Relaxed structures from a DFT study of the gas-phase ligand exchange Rh(CH2CHCHCH2)Cp + AlH3 → RhH(CH2CHCHCH2) + AlH2Cp

They can include metastable forms and fragments. Learned potentials proposed many of the starting structures.

A free molecule (4 C, 7 H and 1 Rh atoms, singlet), relaxed in ωB97X-D3(BJ):
12
pbc="F F F"
Rh -0.742 -0.768 0.845
C 0.103 -1.049 -1.288
H 0.335 -2.017 -1.741
H -0.651 -0.45 -1.805
C 1.014 -0.495 -0.401
H 1.925 -1.047 -0.146
C 0.674 0.641 0.435
H 1.38 0.957 1.208
C -0.623 1.221 0.312
H -0.904 1.988 1.038
H -1.098 1.34 -0.671
H -1.413 -0.32 2.214

The reactants' complex (1 Al, 9 C, 14 H and 1 Rh atoms, singlet), relaxed in ωB97X-D3(BJ):
25
pbc="F F F"
Rh -0.129 0.041 0.401
C -0.017 2.174 0.356
H 0.09 2.675 1.323
H -0.811 2.57 -0.28
C 1.143 1.591 -0.226
H 2.072 1.548 0.35
C 1.021 0.788 -1.393
H 1.881 0.135 -1.585
C 0.113 1 -2.561
H -0.362 1.993 -2.532
H 0.648 0.871 -3.511
C -0.717 -1.975 0.961
H -1.406 -2.564 0.357
C 0.699 -1.977 0.844
H 1.275 -2.545 0.116
C 1.217 -1.068 1.823
H 2.27 -0.844 1.991
C 0.121 -0.552 2.582
H 0.192 0.161 3.403
C -1.078 -1.086 2.044
H -2.089 -0.89 2.398
Al -1.196 -0.397 -2.04
H -1.49 0.383 -0.342
H -0.692 -1.908 -2.202
H -2.757 -0.124 -2.278

An intermediate (1 Al, 9 C, 14 H and 1 Rh atoms, singlet), relaxed in ωB97X-D3(BJ):
25
pbc="F F F"
Rh 0.144 -0.068 0.78
C 0.156 2.07 1.065
H 0.854 2.684 0.49
H -0.884 2.411 1.035
C 0.655 1.399 2.216
H 1.696 1.496 2.538
C -0.169 0.393 2.812
H 0.248 -0.25 3.592
C -1.432 0.129 2.203
H -1.972 -0.762 2.534
H -2.075 0.956 1.885
C 0.137 0.632 -2.517
H 0.48 1.597 -2.892
C -0.872 0.451 -1.502
H -1.527 1.23 -1.112
C -1.008 -0.921 -1.26
H -1.819 -1.398 -0.709
C -0.012 -1.635 -2.078
H -0.194 -2.649 -2.451
C 0.625 -0.6 -2.887
H 1.408 -0.786 -3.625
Al 1.266 -1.73 -0.494
H 1.62 -0.06 -0.121
H 0.269 -1.762 0.997
H 2.407 -2.827 -0.499
